Relaxed crystal structures

NbNi (Cmcm), relaxed in r2SCAN:
{"group": "Cmcm", "cell": {"a": 3.025, "b": 9.811, "c": 3.884}, "sites": [["Nb", "4c", 0, 0.1495, 0.25], ["Ni", "4c", 0, 0.4264, 0.25]]}
